Relaxed crystal structures

Ho3AlC3 (Pmma), relaxed in r2SCAN+D4:
{"group": "Pmma", "cell": {"a": 6.948, "b": 3.525, "c": 9.904}, "sites": [["Ho", "2e", 0.25, 0, 0.0427], ["Ho", "4j", 0.009, 0.5, 0.3006], ["Al", "2e", 0.25, 0, 0.4942], ["C", "2e", 0.25, 0, 0.2911], ["C", "4j", 0.0092, 0.5, 0.9338]]}

Ho3AlC3 (P3m1), relaxed in r2SCAN+D4:
{"group": "P3m1", "cell": {"a": 3.536, "c": 11.72}, "sites": [["Ho", "1a", 0, 0, 0], ["C", "1b", "1/3", "2/3", 0.0932], ["Ho", "1c", "2/3", "1/3", 0.2362], ["C", "1a", 0, 0, 0.3551], ["Al", "1b", "1/3", "2/3", 0.4296], ["C", "1b", "1/3", "2/3", 0.5962], ["Ho", "1c", "2/3", "1/3", 0.6751]]}

Ho3AlC3 (Pnma), relaxed in r2SCAN+D4:
{"group": "Pnma", "cell": {"a": 10.668, "b": 3.492, "c": 11.394}, "sites": [["Ho", "4c", 0.2819, 0.25, 0.3042], ["Ho", "4c", 0.587, 0.25, 0.4078], ["Ho", "4c", 0.3692, 0.25, 1.0191], ["Al", "4c", 0.523, 0.25, 0.794], ["C", "4c", 0.5726, 0.25, 0.6195], ["C", "4c", 0.7226, 0.25, 0.8616], ["C", "4c", 0.0543, 0.25, 0.3606]]}

GeSi2As3 (Cm), relaxed in r2SCAN+D4:
{"group": "Cm", "cell": {"a": 6.398, "b": 11.081, "c": 8.204, "beta": 105.06}, "sites": [["Ge", "2a", 0.052, 0, 0.156], ["Ge", "2a", 0.9493, 0, 0.8478], ["Si", "4b", 0.0499, 0.3334, 0.1506], ["Si", "4b", 0.9509, 0.3334, 0.8535], ["As", "2a", 0.4399, 0, 0.2904], ["As", "2a", 0.2477, 0, 0.7136], ["As", "4b", 0.9248, 0.1715, 0.2902], ["As", "4b", 0.7329, 0.1716, 0.714]]}
